Relaxed structures from a DFT study of the aqueous cleavage of the Si-O bond of Si(CH3)3-OSi(OH)3 (a cluster model of a silylated oxide or low-k film) by water (helped by F⁻); 3 further explicit waters

They can include metastable forms and fragments. Learned potentials proposed many of the starting structures.

The reactants' complex (3 C, 1 F, 20 H, 8 O and 2 Si atoms, charge -1, singlet), relaxed in B3LYP-D4 in a continuum of water:
34
pbc="F F F"
C 0.367 2.013 -3.023
Si -0.268 0.618 -1.961
C -2.11 0.417 -2.135
C 0.632 -0.969 -2.345
O 0.02 1.02 -0.352
Si 1.294 1.383 0.616
O 2.276 0.084 0.723
O 2.174 2.634 0.014
O 0.76 1.939 2.041
O -1.433 -2.458 0.513
F -0.713 0.492 3.502
O 0.687 -1.61 4.016
O 1.189 -2.249 1.386
O -2.113 0.047 1.338
H 1.456 2.138 -2.905
H -0.119 2.966 -2.759
H 0.164 1.808 -4.088
H -2.482 -0.421 -1.525
H -2.368 0.213 -3.187
H -2.64 1.333 -1.825
H 1.72 -0.847 -2.22
H 0.441 -1.274 -3.387
H 0.297 -1.782 -1.683
H 1.86 -0.804 0.925
H 2.61 2.514 -0.842
H 0.185 1.362 2.639
H -1.914 -3.118 1.033
H -1.757 -1.58 0.847
H 0.152 -0.779 3.857
H 1.482 -1.316 4.485
H 1.053 -2.086 2.352
H 0.275 -2.359 1.031
H -1.66 0.184 2.213
H -1.514 0.487 0.704

The products' complex (3 C, 1 F, 20 H, 8 O and 2 Si atoms, charge -1, singlet), relaxed in B3LYP-D4 in a continuum of water:
34
pbc="F F F"
C 2.895 -0.924 0.381
Si 1.337 -1.763 0.966
C 1.613 -3.6 1.154
C 0.712 -1.031 2.566
O 0.218 0.488 -1.951
Si 0.505 1.973 -1.324
O 0.359 1.985 0.298
O -0.503 3.044 -2.047
O 2.042 2.376 -1.731
O 0.187 -1.512 -0.232
F -2.01 1.621 1.144
O -2.997 2.539 -1.047
O -2.607 0.085 -2.367
O -2.339 -0.846 0.321
H 3.192 -1.295 -0.614
H 3.726 -1.123 1.078
H 2.761 0.168 0.314
H 2.38 -3.803 1.921
H 1.954 -4.049 0.206
H 0.684 -4.11 1.459
H 0.545 0.054 2.469
H 1.443 -1.194 3.375
H -0.239 -1.499 2.87
H -0.563 1.838 0.683
H -1.451 2.986 -1.769
H 2.375 3.245 -1.462
H 0.296 -0.291 -1.327
H -0.758 -1.343 0.049
H -2.719 2.238 -0.132
H -3.692 3.202 -0.927
H -2.916 0.952 -2.027
H -1.633 0.185 -2.384
H -2.229 0.066 0.706
H -2.568 -0.663 -0.616
